Relaxed crystal structures

Ti2Pd3 (Cmcm), relaxed in PBE:
{"group": "Cmcm", "cell": {"a": 14.357, "b": 4.732, "c": 4.633}, "sites": [["Ti", "8g", 0.1079, 0.2285, 0.25], ["Pd", "4c", 0, 0.7042, 0.25], ["Pd", "8g", 0.1947, 0.7163, 0.25]]}

TiNb (Fd-3m), relaxed in PBE:
{"group": "Fd-3m", "origin": 1, "cell": {"a": 6.567}, "sites": [["Ti", "8a", 0, 0, 0], ["Nb", "8b", 0.5, 0.5, 0.5]]}

TiNb3 (P4/mmm), relaxed in PBE:
{"group": "P4/mmm", "cell": {"a": 3.302, "c": 6.556}, "sites": [["Ti", "1a", 0, 0, 0], ["Nb", "1b", 0, 0, 0.5], ["Nb", "2h", 0.5, 0.5, 0.254]]}

TiNb4 (I4/mmm), relaxed in PBE:
{"group": "I4/mmm", "cell": {"a": 3.302, "c": 16.407}, "sites": [["Ti", "2a", 0, 0, 0], ["Nb", "4e", 0, 0, 0.1993], ["Nb", "4e", 0, 0, 0.3995]]}

TiNi (Cmcm), relaxed in PBE:
{"group": "Cmcm", "cell": {"a": 2.933, "b": 9.408, "c": 4.013}, "sites": [["Ti", "4c", 0, 0.1429, 0.25], ["Ni", "4c", 0, 0.4148, 0.25]]}

Ti3Sn (Pm-3n), relaxed in PBE:
{"group": "Pm-3n", "cell": {"a": 5.246}, "sites": [["Sn", "2a", 0, 0, 0], ["Ti", "6c", 0.25, 0, 0.5]]}

TiNb2 (P4/nmm), relaxed in PBE:
{"group": "P4/nmm", "origin": 2, "cell": {"a": 3.301, "c": 9.807}, "sites": [["Ti", "2c", 0.25, 0.25, 0.0876], ["Nb", "2c", 0.25, 0.25, 0.414], ["Nb", "2c", 0.25, 0.25, 0.7516]]}
